Relaxed surfaces of Y4Sb3As (Pm-3m)

Miller indices refer to the conventional cell with roughly a = 6.1 Å. A slab's termination, or an adsorbate's site, needn't be the most stable one. Unless it was free, the lattice is the bulk crystal's, which may come from another functional.

A (100) slab (3 As, 9 Sb and 12 Y atoms), relaxed in r2SCAN+rVV10 with the first 8 atoms held:
24
Lattice="6.0973 0 0 0 6.0973 0 0 0 30.5433" pbc="T T F"
Y 0 0 13.747
Sb 3.049 0 13.747
Sb 0 3.049 13.747
Y 3.049 3.049 13.747
As 0 0 16.796
Y 3.049 0 16.796
Y 0 3.049 16.796
Sb 3.049 3.049 16.796
Sb 3.049 0 7.526
Sb 0 3.049 7.526
Y 3.049 3.049 7.713
Y 0 0 7.935
Y 3.049 0 10.677
Y 0 3.049 10.677
Sb 3.049 3.049 10.707
As 0 0 10.762
Y 0 0 19.825
Sb 3.049 0 19.829
Sb 0 3.049 19.829
Y 3.049 3.049 19.889
As 0 0 22.783
Y 3.049 0 22.808
Y 0 3.049 22.808
Sb 3.049 3.049 23.127
